Trigonal Ti5Se6 from first principles

Ti5Se6 was derived from Sn5Te6 (R-3m; itself a constructed crystal) by replacing Te by Se, then replacing Sn by Ti.

How was it computed?
r2SCAN+rVV10: meta-GGA DFT (VASP), gave the structure
rev-vdW-DF2: plane-wave DFT (VASP), relaxed for itself
vdW-DF2: plane-wave DFT (VASP), relaxed for itself

Computing times, on virtual CPUs of a shared Intel Xeon server
Method | k-points | One run
r2SCAN+rVV10 (VASP) | 7×7×7 | 4.7 min on 6 CPUs
rev-vdW-DF2 (VASP) | 7×7×7 | 2.7 min on 4 CPUs
vdW-DF2 (VASP) | 7×7×7 | 3.5 min on 6 CPUs
One run is the wall time to compute the 11-atom cell from scratch, at fixed geometry with those k-points, plus any analysis of its bands, orbitals and charges, which differs between methods.

A machine-learned potential finds that this structure, once disturbed, distorts and gains at least 109 meV per atom. vdW-DF2 is the second nonlocal van der Waals functional, made for molecules. The density of states is a broadened average over interpolated bands, and can be 20% or more from the value at the Fermi level itself.

What does the calculation predict?
Formation energy (eV/atom): r2SCAN+rVV10 gives −1.107, rev-vdW-DF2 gives −0.992, vdW-DF2 gives −0.865
Volume per atom (Å³): r2SCAN+rVV10 gives 19.11, rev-vdW-DF2 gives 19.01, vdW-DF2 gives 21.48
Density of states within 0.4 eV of E_F (states/eV per atom): r2SCAN+rVV10 gives 0.93

It has no band gap in r2SCAN+rVV10, and the states at the Fermi level are mainly Ti d.

Where are the atoms?
The crystal is trigonal (R-3m). Its primitive cell in POSCAR format:
Ti5Se6
1.0
1.8267 -3.164 0
3.6534 0 0
-1.8267 1.0547 18.1833
Ti Se
5 6
Direct
0 0 0
0.2742 0.2742 0.8226
0.7258 0.7258 0.1774
0.4456 0.4456 0.3367
0.5544 0.5544 0.6633
0.0843 0.0843 0.2528
0.9157 0.9157 0.7472
0.1945 0.1945 0.5834
0.8055 0.8055 0.4166
0.3617 0.3617 0.0852
0.6383 0.6383 0.9148